Relaxed structures: R-3m KYS2(10-14) on P63/mmc BaAgP(11-20)

2 cells of KYS2(10-14) on 1 of BaAgP(11-20), with [1-210] along [1-100]; the film is strained by +2.7% and −3.6% in the plane and +0.1% along its normal. The learned potential PET-MAD placed the film on the substrate, for up to three pairs of terminations. DFT then relaxed up to 6 Å on each side of the interface, with the rest of the substrate held and the rest of the film rigid, and the same atoms of each slab alone.

The interface (20 Ag, 20 Ba, 14 K, 20 P, 28 S and 14 Y atoms), relaxed in r2SCAN+rVV10:
116
Lattice="7.7661 0 0 0 8.8647 0 0 0 56" pbc="T T F"
Ba 3.886 0.001 7.525
Ba 3.882 4.432 7.526
P 6.258 2.217 7.561
P 1.51 6.65 7.564
Ag 0.922 2.215 7.821
Ag 6.843 6.64 7.822
P 2.619 2.22 9.728
P 5.149 6.652 9.727
Ag 5.209 2.216 9.84
Ba 7.764 4.43 9.84
Ag 2.56 6.647 9.843
Ba 0 8.863 9.834
Ba 3.883 0 12.05
Ag 1.294 2.216 12.05
P 6.472 2.216 12.05
Ba 3.883 4.432 12.05
P 1.294 6.649 12.05
Ag 6.472 6.649 12.05
Ba 0 0 14.292
P 2.589 2.216 14.292
Ag 5.177 2.216 14.292
Ba 0 4.432 14.292
Ag 2.589 6.649 14.292
P 5.177 6.649 14.292
Ba 3.883 0 16.534
Ag 1.294 2.216 16.534
P 6.472 2.216 16.534
Ba 3.883 4.432 16.534
P 1.294 6.649 16.534
Ag 6.472 6.649 16.534
Ba 0 0 18.776
P 2.589 2.216 18.776
Ag 5.177 2.216 18.776
Ba 0 4.432 18.776
Ag 2.589 6.649 18.776
P 5.177 6.649 18.776
Ba 3.883 0 21.017
Ag 1.294 2.216 21.017
P 6.472 2.216 21.017
Ba 3.883 4.432 21.017
P 1.294 6.649 21.017
Ag 6.472 6.649 21.017
P 2.578 2.209 23.236
P 5.175 6.662 23.21
Ag 5.202 2.205 23.261
Ba 0 4.442 23.256
Ag 2.599 6.637 23.285
Ba 0.003 8.855 23.255
Ag 1.264 2.234 25.436
Ag 6.437 6.654 25.408
Ba 3.901 0.053 25.478
Ba 3.958 4.33 25.499
P 1.237 6.654 25.508
P 6.473 2.2 25.618
Ag 2.908 6.611 27.332
P 2.484 2.365 27.633
P 5.332 6.614 27.631
Ba 7.757 4.473 27.742
Ba 0.01 0.003 27.756
Ag 5.006 2.035 27.808
S 5.057 0.623 30.148
Y 2.935 2.343 30.385
K 3.133 6.779 30.519
S 1.018 0.4 30.662
S 0.966 4.296 30.803
K 6.715 6.779 30.754
S 4.967 4.198 30.861
Y 6.873 2.304 31.027
S 2.943 2.405 33.386
S 6.846 2.376 33.616
Y 1.055 4.336 33.619
Y 4.866 4.304 33.604
K 4.86 8.754 33.562
K 1.056 8.73 33.67
S 2.969 6.249 33.76
S 6.834 6.234 33.803
S 1.018 4.335 36.389
S 4.901 4.335 36.389
K 2.958 1.829 36.56
K 6.841 1.829 36.56
Y 2.958 6.261 36.56
Y 6.841 6.261 36.56
S 1.016 8.188 36.734
S 4.899 8.188 36.734
S 2.959 6.265 39.331
S 6.842 6.265 39.331
K 1.017 3.758 39.502
K 4.9 3.758 39.502
Y 1.017 8.19 39.502
Y 4.9 8.19 39.502
S 2.958 1.253 39.676
S 6.841 1.253 39.676
S 1.018 8.194 42.273
S 4.901 8.194 42.273
Y 2.958 1.255 42.444
Y 6.841 1.255 42.444
K 2.958 5.687 42.444
K 6.841 5.687 42.444
S 1.016 3.182 42.618
S 4.899 3.182 42.618
S 2.959 1.275 45.231
S 6.842 1.275 45.231
Y 1.017 3.173 45.399
Y 4.9 3.173 45.399
K 1.018 7.668 45.397
K 4.901 7.668 45.397
S 2.958 5.133 45.459
S 6.841 5.133 45.459
Y 2.958 5.265 48.109
Y 6.841 5.265 48.109
S 1.019 3.31 48.152
S 4.902 3.31 48.152
K 2.964 0.74 48.466
K 6.847 0.74 48.466
S 1.018 7.055 48.482
S 4.901 7.055 48.482

The strained slab of R-3m KYS2(10-14) alone (14 K, 28 S and 14 Y atoms), relaxed in r2SCAN+rVV10:
56
Lattice="7.7661 0 0 0 8.8647 0 0 0 32" pbc="T T F"
S 1.022 0.451 7.02
S 4.905 0.45 7.022
K 2.963 6.754 7.016
K 6.848 6.755 7.025
S 1.022 4.189 7.348
S 4.904 4.189 7.348
Y 2.963 2.243 7.405
Y 6.846 2.243 7.405
S 2.963 2.374 10.047
S 6.846 2.374 10.047
Y 1.021 4.331 10.113
Y 4.904 4.331 10.113
K 1.022 8.7 10.118
K 4.905 8.699 10.118
S 2.963 6.229 10.271
S 6.846 6.229 10.271
S 1.022 4.322 12.891
S 4.904 4.322 12.891
K 2.962 1.815 13.063
K 6.845 1.815 13.063
Y 2.962 6.248 13.063
Y 6.845 6.248 13.063
S 1.02 8.175 13.237
S 4.903 8.175 13.237
S 2.963 6.251 15.834
S 6.846 6.251 15.834
K 1.02 3.744 16.005
K 4.903 3.744 16.005
Y 1.021 8.177 16.005
Y 4.904 8.177 16.005
S 2.961 1.239 16.179
S 6.844 1.239 16.179
S 1.022 8.18 18.776
S 4.904 8.18 18.776
Y 2.962 1.241 18.947
Y 6.845 1.241 18.947
K 2.962 5.674 18.947
K 6.845 5.674 18.947
S 1.02 3.168 19.121
S 4.903 3.168 19.121
S 2.963 1.261 21.734
S 6.846 1.261 21.734
Y 1.02 3.16 21.902
Y 4.904 3.16 21.902
K 1.022 7.655 21.9
K 4.905 7.655 21.9
S 2.961 5.119 21.962
S 6.844 5.119 21.962
Y 2.962 5.252 24.611
Y 6.845 5.252 24.611
S 1.023 3.296 24.655
S 4.906 3.296 24.655
K 2.967 0.726 24.969
K 6.85 0.726 24.969
S 1.022 7.042 24.985
S 4.905 7.042 24.985
